Relaxed crystal structures

Rb5Bi2Sb2 (C2/m), relaxed in r2SCAN+rVV10:
{"group": "C2/m", "cell": {"a": 12.882, "b": 5.763, "c": 11.744, "beta": 113.2}, "sites": [["Rb", "2a", 0, 0, 0], ["Rb", "4i", 0.1061, 0, 0.4003], ["Rb", "4i", 0.2441, 0, 0.8291], ["Bi", "4i", 0.457, 0, 0.1798], ["Sb", "4i", 0.3978, 0, 0.3927]]}

Y5Si2Bi2 (Cmce), relaxed in r2SCAN+rVV10:
{"group": "Cmce", "cell": {"a": 15.259, "b": 7.919, "c": 7.933}, "sites": [["Y", "4a", 0, 0, 0], ["Y", "16g", 0.1231, 0.1633, 0.3367], ["Si", "8f", 0, 0.1371, 0.6357], ["Bi", "8d", 0.2062, 0, 0]]}

Rb2Bi2O5 (P4/mmm), relaxed in r2SCAN+rVV10:
{"group": "P4/mmm", "cell": {"a": 4.31, "c": 8.701}, "sites": [["Rb", "1a", 0, 0, 0], ["Rb", "1b", 0, 0, 0.5], ["Bi", "2h", 0.5, 0.5, 0.2383], ["O", "1c", 0.5, 0.5, 0], ["O", "4i", 0, 0.5, 0.2672]]}

Ca5Bi2Sb2 (Cmce), relaxed in r2SCAN+rVV10:
{"group": "Cmce", "cell": {"a": 16.3, "b": 8.271, "c": 8.281}, "sites": [["Ca", "4a", 0, 0, 0], ["Ca", "16g", 0.1436, 0.1679, 0.334], ["Bi", "8d", 0.2003, 0, 0], ["Sb", "8f", 0, 0.1235, 0.6239]]}

Sr5Bi2Sb2 (Cmce), relaxed in r2SCAN+rVV10:
{"group": "Cmce", "cell": {"a": 17.157, "b": 8.697, "c": 8.717}, "sites": [["Sr", "4a", 0, 0, 0], ["Sr", "16g", 0.1443, 0.1685, 0.3347], ["Bi", "8d", 0.199, 0, 0], ["Sb", "8f", 0, 0.1178, 0.6181]]}

Zr5Ge2Bi2 (Cmce), relaxed in r2SCAN+rVV10:
{"group": "Cmce", "cell": {"a": 14.534, "b": 7.393, "c": 7.337}, "sites": [["Zr", "4a", 0, 0, 0], ["Zr", "16g", 0.1224, 0.1629, 0.332], ["Ge", "8f", 0, 0.1312, 0.6298], ["Bi", "8d", 0.2089, 0, 0]]}

Y5Ge2Bi2 (Cmce), relaxed in r2SCAN+rVV10:
{"group": "Cmce", "cell": {"a": 15.25, "b": 7.982, "c": 7.998}, "sites": [["Y", "4a", 0, 0, 0], ["Y", "16g", 0.1238, 0.1604, 0.3396], ["Ge", "8f", 0, 0.1439, 0.6424], ["Bi", "8d", 0.2054, 0, 0]]}

K5Bi2Sb2 (C2/m), relaxed in r2SCAN+rVV10:
{"group": "C2/m", "cell": {"a": 12.393, "b": 5.518, "c": 11.39, "beta": 111.98}, "sites": [["K", "2a", 0, 0, 0], ["K", "4i", 0.1016, 0, 0.395], ["K", "4i", 0.243, 0, 0.8287], ["Bi", "4i", 0.456, 0, 0.1731], ["Sb", "4i", 0.3941, 0, 0.3935]]}

K5Bi2As2 (C2/m), relaxed in r2SCAN+rVV10:
{"group": "C2/m", "cell": {"a": 12.021, "b": 5.427, "c": 11, "beta": 113.35}, "sites": [["K", "2a", 0, 0, 0], ["K", "4i", 0.1132, 0, 0.4115], ["K", "4i", 0.2375, 0, 0.8193], ["Bi", "4i", 0.4616, 0, 0.1874], ["As", "4i", 0.4045, 0, 0.4033]]}

Cs5Bi2Sb2 (C2/m), relaxed in r2SCAN+rVV10:
{"group": "C2/m", "cell": {"a": 12.774, "b": 6.327, "c": 12.341, "beta": 122.99}, "sites": [["Cs", "2a", 0, 0, 0], ["Cs", "4i", 0.1385, 0, 0.4495], ["Cs", "4i", 0.2314, 0, 0.8416], ["Bi", "4i", 0.4991, 0, 0.212], ["Sb", "4i", 0.3965, 0, 0.3697]]}

Sc5Ga2Bi2 (Cmce), relaxed in r2SCAN+rVV10:
{"group": "Cmce", "cell": {"a": 14.577, "b": 7.487, "c": 7.496}, "sites": [["Sc", "4a", 0, 0, 0], ["Sc", "16g", 0.1239, 0.1676, 0.332], ["Ga", "8f", 0, 0.1285, 0.627], ["Bi", "8d", 0.2076, 0, 0]]}

Sc5Tl2Bi2 (Cmce), relaxed in r2SCAN+rVV10:
{"group": "Cmce", "cell": {"a": 14.785, "b": 7.74, "c": 7.747}, "sites": [["Sc", "4a", 0, 0, 0], ["Sc", "16g", 0.1314, 0.1647, 0.3362], ["Tl", "8f", 0, 0.1375, 0.6364], ["Bi", "8d", 0.2053, 0, 0]]}
